Relaxed structures: In0.5Al0.0625Ga0.4375As/In0.125Al0.625Ga0.25As0.4375Sb0.5625 on InP(001)

Each layer is strained to the substrate's lattice, and an alloy is one quasirandom cell.

A superlattice of the two layers (Al16As33Ga15In17Sb15), relaxed in r2SCAN:
96
Lattice="8.3226 0 0 0 8.3226 0 0 0 35.757" pbc="T T T"
Ga 4.084 4.13 0.685
In 4.112 0.049 0.773
In 0.057 4.208 0.776
In 0.04 8.276 0.815
As 6.107 4.141 2.091
As 6.228 0.013 2.278
As 2.205 4.248 2.268
As 2.09 8.217 2.409
In 6.182 6.183 3.732
In 2.111 2.113 3.791
In 6.198 2.137 3.769
Ga 2.138 6.191 3.771
As 0.094 6.122 5.133
As 8.312 2.19 5.283
As 4.063 6.229 5.282
As 4.159 2.076 5.394
In 0.027 8.276 6.648
Ga 0.035 4.2 6.651
Ga 4.133 4.185 6.672
Ga 4.126 8.284 6.679
As 6.247 4.27 7.954
As 2.083 4.164 8.057
As 6.136 8.214 8.063
As 2.18 -0.001 8.164
Al 6.211 6.204 9.44
Ga 2.119 2.121 9.466
In 6.208 2.117 9.451
Ga 2.117 6.205 9.455
As 8.318 6.232 10.716
As 0.105 2.081 10.837
As 4.169 6.124 10.84
As 4.059 2.193 10.962
In 0.02 4.199 12.349
In 0.042 8.276 12.329
In 4.129 8.279 12.336
Ga 4.132 4.204 12.374
As 6.146 4.169 13.787
As 2.169 4.275 13.848
As 6.249 8.316 13.831
As 2.084 8.203 13.932
In 2.109 2.101 15.308
Ga 2.098 6.215 15.344
In 6.221 2.082 15.364
In 6.237 6.239 15.388
As 0.137 6.229 16.825
As 4.034 6.254 16.842
As 0.033 2.081 16.878
As 4.137 2.062 16.941
Al 0.059 4.157 18.183
Al 4.109 4.185 18.184
Al 0.143 8.316 18.19
Al 4.041 8.294 18.252
Sb 6.277 8.236 19.629
As 2.068 0.016 19.726
Sb 6.243 4.23 19.68
Sb 2.086 4.132 19.837
Ga 2.049 6.373 21.198
Ga 2.121 1.935 21.29
Al 6.299 6.254 21.301
In 6.186 2.051 21.358
Sb 4.136 6.369 22.731
As 4.037 1.922 22.808
Sb 0.054 6.283 22.897
Sb 0.107 2.046 22.959
In 4.059 4.08 24.245
Al 4.129 0.07 24.388
Ga 0.146 4.178 24.447
Al 0.009 8.316 24.567
As 2.132 0.007 25.84
As 6.171 0.016 25.815
As 2.077 4.164 25.928
Sb 6.285 4.159 25.895
Ga 2.143 2.063 27.235
Al 2.175 6.272 27.216
Al 6.137 1.949 27.323
Al 6.129 6.387 27.317
As 4.112 2.044 28.712
As 4.109 6.295 28.714
Sb 0.025 2.007 28.761
Sb 0.037 6.323 28.76
Al 4.135 4.17 29.998
Al 4.04 0.009 30.149
Al 0.015 4.156 30.228
Al 0.164 0.016 30.445
Sb 6.164 4.193 31.645
Sb 2.153 4.143 31.722
Sb 6.172 8.301 31.692
As 2.202 0.037 31.81
Ga 2.147 6.317 33.185
Ga 2.228 2.029 33.301
Al 6.195 6.23 33.252
In 6.09 2.102 33.442
Sb 0.031 6.261 34.695
Sb 0.134 2.063 34.837
Sb 4.142 6.189 34.845
As 4.008 2.156 34.993
